Relaxed surfaces of ZnMg2As3Rb3 (Pmmn)

Miller indices refer to the conventional cell with roughly a = 13.3 Å, b = 4.5 Å, c = 7.9 Å. A slab's termination, or an adsorbate's site, needn't be the most stable one. Unless it was free, the lattice is the bulk crystal's, which may come from another functional.

A (001) slab (12 As, 8 Mg, 12 Rb and 4 Zn atoms), relaxed in r2SCAN+D3(BJ):
36
Lattice="4.4854 0 0 0 13.4336 0 0 0 29.6957" pbc="T T F"
Rb 2.243 0 7.907
Rb 2.243 4.492 7.933
Rb 2.243 8.942 7.933
As 0 2.194 9.357
As 0 6.717 9.363
As 0 11.239 9.357
Zn 0 0 10.782
Mg 2.243 2.212 10.806
Mg 0 4.498 10.823
Zn 2.243 6.717 10.848
Mg 0 8.936 10.823
Mg 2.243 11.222 10.806
As 2.243 0 12.273
As 2.243 4.518 12.276
As 2.243 8.915 12.276
Rb 0 2.218 13.693
Rb 0 6.717 13.691
Rb 0 11.216 13.693
Rb 2.243 0 16.005
Rb 2.243 4.499 16.003
Rb 2.243 8.934 16.003
As 0 2.198 17.42
As 0 6.717 17.423
As 0 11.235 17.42
Zn 0 0 18.848
Mg 2.243 2.219 18.872
Mg 0 4.505 18.889
Zn 2.243 6.717 18.913
Mg 0 8.928 18.889
Mg 2.243 11.214 18.872
As 2.243 0 20.332
As 2.243 4.523 20.338
As 2.243 8.911 20.338
Rb 0 2.225 21.762
Rb 0 6.717 21.789
Rb 0 11.208 21.762

A (100) slab (6 As, 4 Mg, 6 Rb and 2 Zn atoms), relaxed in r2SCAN+D3(BJ) with the first 6 atoms held:
18
Lattice="4.4854 0 0 0 8.0489 0 0 0 27.1357" pbc="T T F"
Rb 0 2.873 12.447
Mg 2.243 8.041 12.45
As 0 6.591 12.469
As 2.243 1.451 14.667
Rb 2.243 5.177 14.667
Zn 0 8.022 14.667
Rb 0 2.563 7.527
As 0 6.615 7.898
Zn 2.243 7.683 8.285
As 2.243 1.475 10.096
Rb 2.243 5.012 10.173
Mg 0 8.029 10.165
Rb 0 3 16.789
Mg 2.243 0.024 16.918
As 0 6.595 16.974
Mg 0 0.415 18.986
As 2.243 1.577 19.11
Rb 2.243 5.143 19.414

A (100) slab (6 As, 4 Mg, 6 Rb and 2 Zn atoms), relaxed in r2SCAN+D3(BJ):
18
Lattice="4.4854 0 0 0 8.0489 0 0 0 27.0563" pbc="T T F"
Rb 2.243 5.323 7.713
As 2.243 1.687 8.084
Mg 0 0.519 8.192
As 0 6.7 10.043
Zn 2.243 0.207 10.174
Rb 0 3.099 10.337
Rb 2.243 5.253 12.31
Mg 0 0.048 12.356
As 2.243 1.493 12.459
As 0 6.556 14.597
Rb 0 2.796 14.746
Mg 2.243 8.001 14.701
Rb 2.243 4.95 16.719
Zn 0 7.842 16.883
As 2.243 1.349 17.013
Mg 2.243 7.53 18.865
As 0 6.362 18.972
Rb 0 2.726 19.343

A (001) slab (18 As, 12 Mg, 18 Rb and 6 Zn atoms), relaxed in r2SCAN+D3(BJ) with the first 18 atoms held:
54
Lattice="4.4854 0 0 0 13.4336 0 0 0 37.7446" pbc="T T F"
Rb 2.243 0 16.001
Rb 2.243 4.497 15.999
Rb 2.243 8.937 15.999
As 0 2.198 17.414
As 0 6.717 17.422
As 0 11.236 17.414
Zn 0 0 18.845
Mg 2.243 2.217 18.864
Mg 0 4.5 18.88
Zn 2.243 6.717 18.899
Mg 0 8.934 18.88
Mg 2.243 11.217 18.864
As 2.243 0 20.323
As 2.243 4.519 20.33
As 2.243 8.915 20.33
Rb 0 2.22 21.746
Rb 0 6.717 21.744
Rb 0 11.214 21.746
Rb 2.243 0 7.907
Rb 2.243 4.492 7.933
Rb 2.243 8.942 7.933
As 0 2.194 9.357
As 0 6.717 9.363
As 0 11.239 9.357
Zn 0 0 10.782
Mg 2.243 2.212 10.806
Mg 0 4.498 10.823
Zn 2.243 6.717 10.848
Mg 0 8.936 10.823
Mg 2.243 11.222 10.806
As 2.243 0 12.273
As 2.243 4.518 12.276
As 2.243 8.915 12.276
Rb 0 2.218 13.693
Rb 0 6.717 13.691
Rb 0 11.216 13.693
Rb 2.243 0 24.054
Rb 2.243 4.499 24.052
Rb 2.243 8.934 24.052
As 0 2.198 25.469
As 0 6.717 25.472
As 0 11.235 25.469
Zn 0 0 26.897
Mg 2.243 2.219 26.921
Mg 0 4.505 26.938
Mg 0 8.928 26.938
Mg 2.243 11.214 26.921
Zn 2.243 6.717 26.962
As 2.243 0 28.381
As 2.243 4.523 28.387
As 2.243 8.911 28.387
Rb 0 2.225 29.811
Rb 0 6.717 29.837
Rb 0 11.208 29.811
